Relaxed surfaces of YHf4N6 (C2/m)

Miller indices refer to the conventional cell with roughly a = 5.6 Å, b = 9.7 Å, c = 5.6 Å, beta = 109.5°. A slab's termination, or an adsorbate's site, needn't be the most stable one. Unless it was free, the lattice is the bulk crystal's, which may come from another functional.

A (10-1) slab (20 Hf, 30 N and 5 Y atoms), relaxed in r2SCAN:
55
Lattice="6.4069 0 0 0 9.8126 0 0 0 24.4174" pbc="T T F"
N 3.2 0 7.531
Y 4.833 4.906 7.452
N 0.049 0 7.663
N 6.345 3.01 7.745
N 6.345 6.802 7.745
Hf 1.652 1.662 7.818
N 3.295 3.019 7.776
N 3.295 6.794 7.776
Hf 1.652 8.15 7.818
Hf 4.786 1.562 7.877
Hf 4.786 8.25 7.877
N 4.826 4.906 9.719
N 1.599 1.798 9.897
Hf 3.24 3.322 9.935
Hf 0.029 3.362 9.896
N 1.641 4.906 9.947
Hf 0.029 6.45 9.896
Hf 3.24 6.491 9.935
N 1.599 8.014 9.897
Y 0.054 0 9.985
N 4.874 1.785 9.959
N 4.874 8.028 9.959
N 0.043 0 12.227
N 3.243 0 12.191
Hf 1.643 1.589 12.209
Hf 4.846 1.665 12.209
N 0.08 3.09 12.215
N 3.206 3.09 12.202
Y 1.643 4.906 12.209
N 0.08 6.723 12.215
N 3.206 6.723 12.202
Hf 4.846 8.147 12.209
Hf 1.643 8.224 12.209
Y 3.232 0 14.433
N 1.687 1.798 14.521
N 4.819 1.785 14.458
Hf 0.046 3.322 14.482
Hf 3.257 3.362 14.522
N 1.645 4.906 14.471
Hf 0.046 6.491 14.482
Hf 3.257 6.45 14.522
N 1.687 8.014 14.521
N 4.819 8.028 14.458
N 4.867 4.906 14.699
Hf 4.907 1.562 16.54
Hf 4.907 8.25 16.54
Hf 1.634 1.662 16.599
N 6.398 3.019 16.642
N 6.398 6.794 16.642
Hf 1.634 8.15 16.599
N 3.348 3.01 16.672
N 3.348 6.802 16.672
N 3.237 0 16.754
N 0.086 0 16.887
Y 4.86 4.906 16.965
